Relaxed surfaces of GaHf4C2Sn (P-6m2)

Miller indices refer to the conventional cell with roughly a = 3.3 Å, c = 14.1 Å. A slab's termination, or an adsorbate's site, needn't be the most stable one. Unless it was free, the lattice is the bulk crystal's, which may come from another functional.

A (0001) slab (2 C, 1 Ga, 4 Hf and 1 Sn atoms), relaxed in PBEsol with the first 3 atoms held:
8
Lattice="3.2814 0 0 -1.6407 2.8418 0 0 0 26.7081" pbc="T T F"
C 0 0 11.107
Hf 1.641 0.947 12.336
Ga 0 1.895 14.546
Sn 1.641 0.947 7.326
Hf 0 1.895 9.879
Hf 1.641 0.947 16.771
C 0 0 18.005
Hf 0 1.895 19.238

A (10-10) slab (8 C, 4 Ga, 16 Hf and 4 Sn atoms), relaxed in PBEsol with the first 16 atoms held:
32
Lattice="3.2814 0 0 0 14.0915 0 0 0 27.3144" pbc="T T F"
Hf 1.641 2.21 11.289
Sn 1.641 7.046 11.289
Hf 1.641 11.882 11.289
C 0 3.438 12.236
C 0 10.653 12.236
Ga 1.641 0 13.184
Hf 1.641 4.662 13.184
Hf 1.641 9.429 13.184
Hf 0 2.21 14.131
Sn 0 7.046 14.131
Hf 0 11.882 14.131
C 1.641 3.438 15.078
C 1.641 10.653 15.078
Ga 0 0 16.025
Hf 0 4.662 16.025
Hf 0 9.429 16.025
Ga 1.641 0 8.057
Hf 0 2.252 8.587
Hf 0 11.839 8.587
C 1.641 3.519 9.368
C 1.641 10.573 9.368
Ga 0 0 10.392
Hf 0 4.678 10.386
Hf 0 9.414 10.386
Hf 1.641 2.236 16.959
Sn 1.641 7.046 16.993
Hf 1.641 11.855 16.959
C 0 3.418 17.991
C 0 10.673 17.991
Hf 1.641 4.7 18.743
Hf 1.641 9.391 18.743
Sn 0 7.046 19.891

A (10-11) slab (8 C, 4 Ga, 16 Hf and 4 Sn atoms), relaxed in PBEsol with the first 13 atoms held:
32
Lattice="3.2814 0 0 1.6407 14.3752 0 0 0 27.0645" pbc="T T F"
C 1.641 9.881 11.463
Hf 1.641 1.23 11.651
Hf 3.281 8.494 12.15
Sn 1.641 5.97 12.607
C 3.281 2.247 12.823
Ga 3.281 13.064 13.071
Hf 1.641 10.711 13.563
Hf 1.641 3.259 13.993
C 3.281 9.319 14.249
Hf 3.281 0.668 14.437
Hf 1.641 7.932 14.935
Sn 3.281 5.409 15.393
C 1.641 1.685 15.608
Ga 3.281 14.061 7.971
Hf 1.641 11.756 8.115
C 3.281 10.38 8.652
Hf 3.281 1.768 8.963
Hf 1.641 9.029 9.416
Sn 3.281 6.47 9.705
C 1.641 2.808 10.001
Ga 1.641 13.618 10.305
Hf 3.281 11.277 10.798
Hf 3.281 3.824 11.158
Ga 1.641 12.5 15.823
Hf 3.281 10.134 16.327
Hf 3.281 2.736 16.763
C 1.641 8.766 17.109
Hf 1.641 0.121 17.168
Hf 3.281 7.374 17.599
C 3.281 1.095 18.423
Sn 1.641 4.904 18.472
Hf 1.641 2.139 19.38

A (20-21) slab (16 C, 8 Ga, 32 Hf and 8 Sn atoms), relaxed in PBEsol with the first 28 atoms held:
64
Lattice="3.2814 0 0 1.6407 28.3259 0 0 0 28.1912" pbc="T T F"
Ga 3.281 13.64 11.741
C 1.641 24.335 11.867
Sn 1.641 6.535 11.977
Hf 3.281 18.279 12.209
Hf 1.641 11.347 12.462
C 3.281 2.851 12.557
Hf 3.281 23.022 12.687
Hf 1.641 15.744 12.905
Ga 3.281 27.661 13.155
C 3.281 10.029 13.281
Sn 1.641 20.555 13.391
Hf 1.641 3.974 13.623
Hf 1.641 25.367 13.876
C 3.281 16.871 13.971
Hf 1.641 8.716 14.101
Hf 3.281 1.438 14.319
Ga 1.641 13.355 14.569
C 3.281 24.05 14.695
Sn 3.281 6.25 14.804
Hf 1.641 17.994 15.036
Hf 3.281 11.062 15.289
C 1.641 2.566 15.385
Hf 1.641 22.737 15.515
Hf 3.281 15.459 15.733
Ga 1.641 27.376 15.982
C 1.641 9.744 16.109
Sn 3.281 20.27 16.218
Hf 3.281 3.688 16.45
Ga 3.281 28.181 8.033
Hf 1.641 25.888 8.362
Hf 3.281 2.028 8.815
C 3.281 24.563 9.02
Ga 1.641 13.854 9.404
C 1.641 3.202 9.724
Hf 3.281 11.561 9.755
Hf 1.641 23.29 9.911
Hf 3.281 16.043 10.188
C 1.641 10.237 10.421
Ga 1.641 27.939 10.374
Sn 3.281 20.765 10.46
Hf 3.281 4.261 10.845
C 1.641 17.168 11.128
Hf 3.281 25.66 11.072
Hf 3.281 8.98 11.319
Hf 1.641 1.705 11.513
Hf 3.281 25.064 16.684
C 1.641 16.604 16.787
Hf 3.281 8.425 16.898
Hf 1.641 1.18 17.136
Ga 3.281 13.065 17.363
Sn 1.641 5.96 17.646
C 1.641 23.78 17.595
Hf 3.281 17.753 17.842
Hf 1.641 10.745 18.094
Hf 3.281 22.442 18.22
C 3.281 2.255 18.279
Hf 1.641 15.194 18.495
C 3.281 9.46 18.992
Hf 1.641 3.454 19.159
Sn 1.641 20.074 19.333
Hf 1.641 8.114 19.615
C 3.281 16.281 19.652
Sn 3.281 5.671 20.531
Hf 1.641 17.411 20.505
